Relaxed structures from a DFT study of cyclo[C(CHC)CH(O)CHCCHCH] adsorbed on Ru(10-11)

They can include metastable forms and reference structures, such as a clean host or a free molecule. Learned potentials proposed many of the starting structures, and made any amorphous part.

A slab (C8H5ORu56), relaxed in rev-vdW-DF2 with the first 28 atoms held:
70
Lattice="9.7555 0 0 -4.8777 9.4871 0 0 0 22.5" pbc="T T F"
Ru 3.493 0 6
Ru 8.371 1.355 6
Ru 3.493 2.711 6
Ru -1.385 4.066 6
Ru 3.493 5.421 6
Ru -1.385 6.777 6
Ru 3.493 8.132 6
Ru 0.866 0 6.343
Ru 5.743 1.355 6.343
Ru 0.866 2.711 6.343
Ru 5.744 4.066 6.343
Ru 0.866 5.421 6.343
Ru 5.744 6.777 6.343
Ru 0.866 8.132 6.343
Ru 7.241 0 8.058
Ru 2.363 1.355 8.058
Ru 7.241 2.711 8.058
Ru 2.363 4.066 8.058
Ru -2.515 5.421 8.058
Ru 2.363 6.777 8.058
Ru -2.515 8.132 8.058
Ru 4.614 0 8.401
Ru -0.264 1.355 8.401
Ru 4.614 2.711 8.401
Ru -0.264 4.066 8.401
Ru 4.614 5.421 8.401
Ru -0.264 6.777 8.401
Ru 4.614 8.132 8.401
Ru 1.205 2.712 10.105
Ru 6.106 4.063 10.124
Ru 6.108 6.782 10.137
Ru 1.222 8.134 10.142
Ru 1.221 0.017 10.155
Ru 6.123 1.347 10.17
Ru 1.23 5.424 10.163
Ru -1.404 5.44 10.432
Ru 8.348 0 10.487
Ru 3.492 1.371 10.493
Ru 8.354 2.69 10.492
Ru 3.479 4.066 10.484
Ru 3.486 6.768 10.49
Ru -1.397 8.121 10.502
Ru 0.185 1.371 12.149
Ru 5.012 2.661 12.147
Ru 4.986 8.168 12.138
Ru 0.15 9.467 12.141
Ru 0.178 4.06 12.151
Ru 5.038 5.431 12.182
Ru 0.104 6.721 12.245
Ru 2.344 0.006 12.418
Ru 7.314 4.04 12.413
Ru 2.362 5.465 12.444
Ru 2.318 8.109 12.422
Ru -2.506 6.889 12.46
Ru 7.302 1.351 12.576
Ru 2.383 2.741 12.568
C -1.287 5.536 13.405
C 3.88 3.332 13.89
C 4.15 4.765 14.101
C 4.87 2.398 14.322
C 5.519 5.199 14.318
C 6.613 4.204 14.447
C -1.737 4.582 14.401
O 7.151 1.799 14.485
H 4.574 1.371 14.565
H 3.351 5.388 14.557
H 5.678 6.176 14.791
C 6.224 2.785 14.917
H -1.018 3.945 14.93
H 6.202 2.743 16.028

A slab (C8H5ORu56), relaxed in rev-vdW-DF2 with the first 28 atoms held:
70
Lattice="9.7555 0 0 -4.8777 9.4871 0 0 0 22.5" pbc="T T F"
Ru 3.493 0 6
Ru 8.371 1.355 6
Ru 3.493 2.711 6
Ru -1.385 4.066 6
Ru 3.493 5.421 6
Ru -1.385 6.777 6
Ru 3.493 8.132 6
Ru 0.866 0 6.343
Ru 5.743 1.355 6.343
Ru 0.866 2.711 6.343
Ru 5.744 4.066 6.343
Ru 0.866 5.421 6.343
Ru 5.744 6.777 6.343
Ru 0.866 8.132 6.343
Ru 7.241 0 8.058
Ru 2.363 1.355 8.058
Ru 7.241 2.711 8.058
Ru 2.363 4.066 8.058
Ru -2.515 5.421 8.058
Ru 2.363 6.777 8.058
Ru -2.515 8.132 8.058
Ru 4.614 0 8.401
Ru -0.264 1.355 8.401
Ru 4.614 2.711 8.401
Ru -0.264 4.066 8.401
Ru 4.614 5.421 8.401
Ru -0.264 6.777 8.401
Ru 4.614 8.132 8.401
Ru 1.216 0.008 10.142
Ru 6.114 1.353 10.126
Ru 1.232 2.722 10.148
Ru 1.215 8.138 10.128
Ru 6.111 4.058 10.157
Ru 1.216 5.422 10.15
Ru 6.12 6.797 10.174
Ru 8.354 0.012 10.468
Ru 3.468 1.375 10.478
Ru 8.344 2.717 10.458
Ru 3.497 4.073 10.49
Ru -1.425 5.449 10.48
Ru 3.466 6.778 10.474
Ru -1.404 8.17 10.468
Ru 0.145 1.381 12.12
Ru 0.097 4.081 12.116
Ru 4.971 5.458 12.11
Ru 0.122 6.788 12.123
Ru 4.985 8.172 12.135
Ru 5.011 2.673 12.215
Ru 0.132 9.461 12.154
Ru 7.296 1.303 12.401
Ru 2.336 8.13 12.4
Ru 2.344 2.753 12.546
Ru 7.293 3.98 12.543
Ru 2.332 5.477 12.499
Ru -2.549 6.827 12.545
Ru -2.499 9.46 12.511
C 3.586 1.371 13.396
C 6.266 5.731 14.04
O 2.857 4.202 14.056
C 4.664 1.754 14.246
C 4.827 5.624 14.22
C 5.098 3.143 14.335
H 4.284 6.521 14.538
C 6.534 3.356 14.61
C 7.103 4.66 14.568
H 5.305 0.986 14.708
C 4.171 4.31 14.667
H -1.685 4.885 15.018
H 7.096 2.532 15.066
H 3.971 4.307 15.761

A slab (C8H5ORu56), relaxed in rev-vdW-DF2 with the first 28 atoms held:
70
Lattice="9.7555 0 0 -4.8777 9.4871 0 0 0 22.5" pbc="T T F"
Ru 3.493 0 6
Ru 8.371 1.355 6
Ru 3.493 2.711 6
Ru -1.385 4.066 6
Ru 3.493 5.421 6
Ru -1.385 6.777 6
Ru 3.493 8.132 6
Ru 0.866 0 6.343
Ru 5.743 1.355 6.343
Ru 0.866 2.711 6.343
Ru 5.744 4.066 6.343
Ru 0.866 5.421 6.343
Ru 5.744 6.777 6.343
Ru 0.866 8.132 6.343
Ru 7.241 0 8.058
Ru 2.363 1.355 8.058
Ru 7.241 2.711 8.058
Ru 2.363 4.066 8.058
Ru -2.515 5.421 8.058
Ru 2.363 6.777 8.058
Ru -2.515 8.132 8.058
Ru 4.614 0 8.401
Ru -0.264 1.355 8.401
Ru 4.614 2.711 8.401
Ru -0.264 4.066 8.401
Ru 4.614 5.421 8.401
Ru -0.264 6.777 8.401
Ru 4.614 8.132 8.401
Ru 1.229 0.005 10.138
Ru 6.099 1.358 10.142
Ru 1.205 5.423 10.105
Ru 6.105 6.774 10.124
Ru 1.22 2.728 10.155
Ru 6.122 4.058 10.17
Ru 1.229 8.134 10.163
Ru -1.405 8.15 10.433
Ru 3.48 1.344 10.502
Ru 8.347 2.71 10.487
Ru 3.491 4.081 10.493
Ru -1.402 5.401 10.492
Ru 3.478 6.777 10.484
Ru 3.485 9.478 10.491
Ru 0.108 1.391 12.138
Ru 5.027 2.69 12.141
Ru 0.184 4.081 12.148
Ru 5.01 5.371 12.147
Ru 0.177 6.771 12.151
Ru 5.038 8.142 12.183
Ru 0.103 9.431 12.246
Ru 7.195 1.332 12.422
Ru 2.343 2.717 12.418
Ru -2.443 6.75 12.414
Ru 2.361 8.175 12.445
Ru 2.371 0.113 12.461
Ru 7.301 4.062 12.578
Ru 2.38 5.451 12.567
C -1.291 8.245 13.408
C 3.876 6.039 13.89
C 4.145 7.472 14.101
C 4.866 5.106 14.322
C 5.513 7.908 14.319
C -3.147 6.914 14.447
C -1.743 7.294 14.404
O 7.149 4.508 14.487
H 4.572 4.078 14.566
H 3.344 8.094 14.558
H -4.085 8.885 14.793
C 6.22 5.495 14.918
H -1.024 6.659 14.936
H 6.197 5.453 16.029

A slab (C8H5ORu56), relaxed in rev-vdW-DF2 with the first 28 atoms held:
70
Lattice="9.7555 0 0 -4.8777 9.4871 0 0 0 22.5" pbc="T T F"
Ru 3.493 0 6
Ru 8.371 1.355 6
Ru 3.493 2.711 6
Ru -1.385 4.066 6
Ru 3.493 5.421 6
Ru -1.385 6.777 6
Ru 3.493 8.132 6
Ru 0.866 0 6.343
Ru 5.743 1.355 6.343
Ru 0.866 2.711 6.343
Ru 5.744 4.066 6.343
Ru 0.866 5.421 6.343
Ru 5.744 6.777 6.343
Ru 0.866 8.132 6.343
Ru 7.241 0 8.058
Ru 2.363 1.355 8.058
Ru 7.241 2.711 8.058
Ru 2.363 4.066 8.058
Ru -2.515 5.421 8.058
Ru 2.363 6.777 8.058
Ru -2.515 8.132 8.058
Ru 4.614 0 8.401
Ru -0.264 1.355 8.401
Ru 4.614 2.711 8.401
Ru -0.264 4.066 8.401
Ru 4.614 5.421 8.401
Ru -0.264 6.777 8.401
Ru 4.614 8.132 8.401
Ru 6.092 1.358 10.14
Ru 6.099 4.065 10.099
Ru 6.112 6.777 10.146
Ru 1.227 8.141 10.138
Ru -3.662 9.475 10.128
Ru 1.236 2.731 10.181
Ru 1.218 5.437 10.15
Ru 8.372 0.013 10.498
Ru 3.447 1.37 10.488
Ru 8.352 2.721 10.468
Ru 3.474 4.103 10.47
Ru -1.418 5.434 10.47
Ru 3.476 6.812 10.501
Ru -1.399 8.127 10.457
Ru 0.093 1.393 12.122
Ru 4.979 2.731 12.126
Ru 0.114 4.1 12.144
Ru 0.181 6.807 12.126
Ru 0.141 9.473 12.108
Ru 5.015 5.42 12.194
Ru 4.977 8.156 12.249
Ru 7.19 4.082 12.384
Ru -2.456 6.752 12.421
Ru -2.448 9.458 12.412
Ru 7.196 1.473 12.46
Ru 2.369 5.345 12.498
Ru 2.33 2.701 12.578
Ru 2.358 8.148 12.737
C 3.796 6.518 13.38
C 1.333 1.477 14.026
O 7.513 0.389 14.108
C -0.094 1.614 14.246
C 1.97 0.213 14.447
C 3.639 7.47 14.418
C 4.609 8.595 14.409
H -0.489 2.594 14.537
C -3.723 8.498 14.496
C 8.839 0.43 14.734
H -3.267 7.557 14.834
H 2.922 0.24 14.984
H 2.942 7.334 15.259
H 8.627 0.499 15.824

A slab (C8H5ORu56), relaxed in rev-vdW-DF2 with the first 28 atoms held:
70
Lattice="9.7555 0 0 -4.8777 9.4871 0 0 0 22.5" pbc="T T F"
Ru 3.493 0 6
Ru 8.371 1.355 6
Ru 3.493 2.711 6
Ru -1.385 4.066 6
Ru 3.493 5.421 6
Ru -1.385 6.777 6
Ru 3.493 8.132 6
Ru 0.866 0 6.343
Ru 5.743 1.355 6.343
Ru 0.866 2.711 6.343
Ru 5.744 4.066 6.343
Ru 0.866 5.421 6.343
Ru 5.744 6.777 6.343
Ru 0.866 8.132 6.343
Ru 7.241 0 8.058
Ru 2.363 1.355 8.058
Ru 7.241 2.711 8.058
Ru 2.363 4.066 8.058
Ru -2.515 5.421 8.058
Ru 2.363 6.777 8.058
Ru -2.515 8.132 8.058
Ru 4.614 0 8.401
Ru -0.264 1.355 8.401
Ru 4.614 2.711 8.401
Ru -0.264 4.066 8.401
Ru 4.614 5.421 8.401
Ru -0.264 6.777 8.401
Ru 4.614 8.132 8.401
Ru 1.22 0.019 10.11
Ru 1.217 2.72 10.112
Ru 6.08 6.779 10.137
Ru 1.23 8.151 10.141
Ru 6.115 1.363 10.188
Ru 6.083 4.061 10.164
Ru 1.225 5.407 10.182
Ru 8.364 0.024 10.456
Ru 3.486 1.35 10.511
Ru 8.343 2.718 10.483
Ru 3.486 4.034 10.494
Ru -1.428 5.408 10.458
Ru 3.465 6.767 10.484
Ru -1.39 8.153 10.458
Ru 0.198 1.386 12.118
Ru 0.135 4.045 12.139
Ru 0.105 6.787 12.112
Ru 5.026 8.154 12.123
Ru 5.015 2.672 12.207
Ru 4.955 5.436 12.151
Ru 0.165 9.482 12.162
Ru 7.256 4.135 12.419
Ru -2.561 6.758 12.383
Ru 2.443 8.164 12.445
Ru 7.373 1.379 12.488
Ru -2.535 9.417 12.489
Ru 2.373 2.824 12.583
Ru 2.311 5.478 12.595
C 1.292 6.947 13.694
C 3.599 2.094 14.024
C 3.027 0.766 14.336
C -0.955 9.117 14.335
C 0.48 9.318 14.307
O 7.159 1.46 14.428
C 4.944 2.355 14.394
C 1.442 8.168 14.427
H -1.325 8.14 14.665
H 5.249 3.343 14.761
C 5.843 1.193 14.862
H 2.155 0.761 15.001
H 2.22 8.265 15.198
H 5.871 1.142 15.975
